Relaxed crystal structures

Li2MnHfF8 (I-4), relaxed in r2SCAN+U:
{"group": "I-4", "cell": {"a": 5.025, "c": 10.254}, "sites": [["Li", "2a", 0, 0, 0], ["Li", "2c", 0, 0.5, 0.25], ["Mn", "2b", 0, 0, 0.5], ["Hf", "2d", 0, 0.5, 0.75], ["F", "8g", 0.1614, 0.2907, 0.9144], ["F", "8g", 0.1848, 0.7828, 0.324]]}

LiMn2FeF8 (P-1), relaxed in r2SCAN+U:
{"group": "P-1", "cell": {"a": 5.091, "b": 5.145, "c": 5.106, "alpha": 87.87, "beta": 87.41, "gamma": 86.78}, "sites": [["Fe", "1a", 0, 0, 0], ["Li", "1g", 0, 0.5, 0.5], ["Mn", "1f", 0.5, 0, 0.5], ["Mn", "1e", 0.5, 0.5, 0], ["F", "2i", 0.3367, 0.3504, 0.3522], ["F", "2i", 0.1527, 0.688, 0.8355], ["F", "2i", 0.6798, 0.8394, 0.1391], ["F", "2i", 0.8347, 0.1418, 0.6869]]}

LiMn2F6 (C2), relaxed in r2SCAN+U:
{"group": "C2", "cell": {"a": 5.188, "b": 8.519, "c": 4.62, "beta": 91.58}, "sites": [["Li", "2a", 0, 0, 0], ["Mn", "2a", 0, 0.6579, 0], ["Mn", "2b", 0, 0.3195, 0.5], ["F", "4c", 0.1519, 0.8174, 0.2288], ["F", "4c", 0.1564, 0.5002, 0.2292], ["F", "4c", 0.1676, 0.1546, 0.2397]]}
